Relaxed structures: Pnma TlAgTe(101) on P-3m1 MgBe2N2(0001)

1 cell of TlAgTe(101) on 8 of MgBe2N2(0001), with [010] along [1-100]; the film is strained by +4.3% and +0.2% in the plane and −2.8% along its normal. The learned potential PET-MAD placed the film on the substrate, for up to three pairs of terminations. DFT then relaxed up to 6 Å on each side of the interface, with the rest of the substrate held and the rest of the film rigid, and the same atoms of each slab alone.

The interface (16 Ag, 64 Be, 32 Mg, 64 N, 16 Te and 16 Tl atoms), relaxed in r2SCAN+rVV10:
208
Lattice="0 5.0874 0 -11.7488 0 0 0 0 56" pbc="T T F"
Be -10.278 0.849 7.069
Be -7.34 0.849 7.069
Be -4.403 0.849 7.069
Be -1.466 0.849 7.069
Be -11.746 3.392 7.069
Be -8.809 3.392 7.069
Be -5.872 3.392 7.069
Be -2.935 3.392 7.069
N -11.747 1.696 7.416
N -8.809 1.696 7.416
N -5.872 1.696 7.416
N -2.935 1.696 7.416
N -10.278 4.24 7.416
N -7.341 4.24 7.416
N -4.404 4.24 7.416
N -1.466 4.24 7.416
Mg -11.743 0.002 8.863
Mg -8.806 0.002 8.863
Mg -5.869 0.002 8.863
Mg -2.932 0.002 8.863
Mg -10.275 2.545 8.863
Mg -7.338 2.545 8.863
Mg -4.4 2.545 8.863
Mg -1.463 2.545 8.863
N -10.276 0.849 10.264
N -7.339 0.849 10.264
N -4.402 0.849 10.264
N -1.465 0.849 10.264
N -11.745 3.393 10.264
N -8.808 3.393 10.264
N -5.87 3.393 10.264
N -2.933 3.393 10.264
Be -11.746 1.697 10.736
Be -8.809 1.697 10.736
Be -5.872 1.697 10.736
Be -2.934 1.697 10.736
Be -10.277 4.241 10.736
Be -7.34 4.241 10.736
Be -4.403 4.241 10.736
Be -1.466 4.241 10.736
Be -10.28 0.848 12.028
Be -7.343 0.848 12.028
Be -4.406 0.848 12.028
Be -1.469 0.848 12.028
Be -8.812 3.392 12.028
Be -5.874 3.392 12.028
Be -2.937 3.392 12.028
Be 0 3.392 12.028
N -8.812 1.696 12.507
N -5.874 1.696 12.507
N -2.937 1.696 12.507
N 0 1.696 12.507
N -10.28 4.239 12.507
N -7.343 4.239 12.507
N -4.406 4.239 12.507
N -1.469 4.239 12.507
Mg -8.812 0 13.904
Mg -5.874 0 13.904
Mg -2.937 0 13.904
Mg 0 0 13.904
Mg -10.28 2.544 13.904
Mg -7.343 2.544 13.904
Mg -4.406 2.544 13.904
Mg -1.469 2.544 13.904
N -10.28 0.848 15.3
N -7.343 0.848 15.3
N -4.406 0.848 15.3
N -1.469 0.848 15.3
N -8.812 3.392 15.3
N -5.874 3.392 15.3
N -2.937 3.392 15.3
N 0 3.392 15.3
Be -8.812 1.696 15.78
Be -5.874 1.696 15.78
Be -2.937 1.696 15.78
Be 0 1.696 15.78
Be -10.28 4.239 15.78
Be -7.343 4.239 15.78
Be -4.406 4.239 15.78
Be -1.469 4.239 15.78
Be -10.28 0.848 17.081
Be -7.343 0.848 17.081
Be -4.406 0.848 17.081
Be -1.469 0.848 17.081
Be -8.812 3.392 17.081
Be -5.874 3.392 17.081
Be -2.937 3.392 17.081
Be 0 3.392 17.081
N -8.812 1.696 17.561
N -5.874 1.696 17.561
N -2.937 1.696 17.561
N 0 1.696 17.561
N -10.28 4.239 17.561
N -7.343 4.239 17.561
N -4.406 4.239 17.561
N -1.469 4.239 17.561
Mg -8.812 0 18.957
Mg -5.874 0 18.957
Mg -2.937 0 18.957
Mg 0 0 18.957
Mg -10.28 2.544 18.957
Mg -7.343 2.544 18.957
Mg -4.406 2.544 18.957
Mg -1.469 2.544 18.957
N -10.28 0.848 20.354
N -7.343 0.848 20.354
N -4.406 0.848 20.354
N -1.469 0.848 20.354
N -8.812 3.392 20.354
N -5.874 3.392 20.354
N -2.937 3.392 20.354
N 0 3.392 20.354
Be -8.812 1.696 20.833
Be -5.874 1.696 20.833
Be -2.937 1.696 20.833
Be 0 1.696 20.833
Be -10.28 4.239 20.833
Be -7.343 4.239 20.833
Be -4.406 4.239 20.833
Be -1.469 4.239 20.833
Be -10.281 0.85 22.128
Be -7.346 0.846 22.13
Be -4.405 0.848 22.128
Be -1.465 0.846 22.128
Be -8.812 3.392 22.127
Be -5.876 3.392 22.128
Be -2.936 3.391 22.127
Be 0 3.39 22.126
N -8.81 1.696 22.604
N -5.874 1.695 22.61
N -2.938 1.695 22.609
N -0.002 1.695 22.603
N -10.28 4.239 22.603
N -7.342 4.24 22.609
N -4.406 4.239 22.609
N -1.47 4.239 22.606
Mg -7.349 2.541 24.002
Mg -4.405 2.545 24.007
Mg -1.466 2.544 24.002
Mg -10.278 2.556 24.009
Mg -11.733 5.077 24.012
Mg -8.832 5.084 24.018
Mg -5.87 5.086 24.009
Mg -2.937 5.082 24.007
N -10.28 0.863 25.421
N -8.803 3.39 25.448
N -0.013 3.383 25.436
N -7.342 0.847 25.48
N -4.408 0.845 25.464
N -1.471 0.842 25.478
N -5.869 3.388 25.465
N -2.937 3.385 25.462
Be -11.729 1.698 25.773
Be -8.823 1.703 25.804
Be -5.87 1.695 25.809
Be -2.95 1.693 25.801
Be -7.347 4.228 25.783
Be -4.397 4.236 25.829
Be -1.468 4.229 25.805
Be -10.288 4.247 25.896
Tl -1.174 1.907 28.534
Tl -7.225 4.43 28.54
Te -10.508 4.427 28.692
Ag -4.664 1.976 29.383
Te -3.514 4.505 29.442
Ag -9.678 1.885 29.594
Ag -0.984 4.427 30.72
Te -7.117 1.802 30.812
Ag -5.627 4.316 31.463
Te -0.213 1.88 31.881
Tl -9.507 4.381 31.906
Tl -3.69 1.796 32.324
Tl -1.792 4.395 33.976
Tl -7.829 1.854 34.159
Te -5.396 4.356 34.285
Ag -11.252 1.825 34.571
Ag -4.583 1.804 35.415
Te -10.182 4.368 35.446
Te -1.925 1.866 36.366
Ag -7.528 4.431 36.402
Ag -0.858 4.411 37.243
Te -6.708 1.874 37.529
Tl -4.281 4.38 37.657
Tl -10.327 1.833 37.83
Tl -8.3 4.395 39.641
Tl -2.587 1.854 39.823
Te -0.155 4.356 39.95
Ag -6.011 1.825 40.235
Ag -11.091 1.804 41.079
Te -4.941 4.368 41.111
Te -8.432 1.866 42.03
Ag -2.286 4.431 42.066
Ag -7.366 4.411 42.907
Te -1.467 1.874 43.193
Tl -10.789 4.38 43.321
Tl -5.086 1.833 43.494
Tl -3.263 4.375 45.039
Tl -9.049 1.845 45.581
Te -6.641 4.407 45.614
Ag -1.144 1.8 46.013
Te -11.338 4.36 46.722
Ag -5.928 1.862 46.775
Ag -2.192 4.463 47.788
Te -3.351 1.912 47.925
Ag -8.745 4.413 47.875
Te -7.984 1.866 48.931
Tl -11.264 1.848 49.056
Tl -5.671 4.429 49.064

The strained slab of Pnma TlAgTe(101) alone (16 Ag, 16 Te and 16 Tl atoms), relaxed in r2SCAN+rVV10:
48
Lattice="0 5.0874 0 -11.7488 0 0 0 0 34.56" pbc="T T F"
Tl -1.139 1.747 7.009
Tl -7.303 4.366 6.99
Te -10.553 4.327 7.09
Ag -9.791 1.78 8.146
Te -3.486 4.236 8.054
Ag -4.638 1.674 8.213
Ag -0.918 4.335 9.21
Te -7.209 1.883 9.327
Ag -5.658 4.455 10.01
Te -0.198 1.795 10.414
Tl -9.528 4.374 10.417
Tl -3.594 1.861 10.965
Tl -1.756 4.377 12.515
Tl -7.792 1.836 12.697
Te -5.359 4.338 12.824
Ag -11.216 1.806 13.11
Ag -4.547 1.786 13.954
Te -10.145 4.349 13.985
Te -1.888 1.848 14.905
Ag -7.491 4.413 14.941
Ag -0.822 4.393 15.782
Te -6.671 1.856 16.067
Tl -4.245 4.361 16.195
Tl -10.29 1.815 16.368
Tl -8.263 4.377 18.179
Tl -2.55 1.836 18.361
Te -0.118 4.338 18.488
Ag -5.974 1.806 18.774
Ag -11.054 1.786 19.618
Te -4.904 4.349 19.649
Te -8.396 1.848 20.569
Ag -2.25 4.413 20.605
Ag -7.329 4.393 21.446
Te -1.43 1.856 21.731
Tl -10.752 4.361 21.86
Tl -5.049 1.815 22.032
Tl -3.226 4.357 23.578
Tl -9.012 1.827 24.12
Te -6.604 4.389 24.152
Ag -1.107 1.782 24.551
Ag -5.891 1.844 25.314
Te -11.302 4.342 25.261
Ag -2.155 4.445 26.327
Ag -8.709 4.395 26.414
Te -3.314 1.893 26.464
Te -7.947 1.848 27.469
Tl -11.227 1.83 27.594
Tl -5.634 4.411 27.603
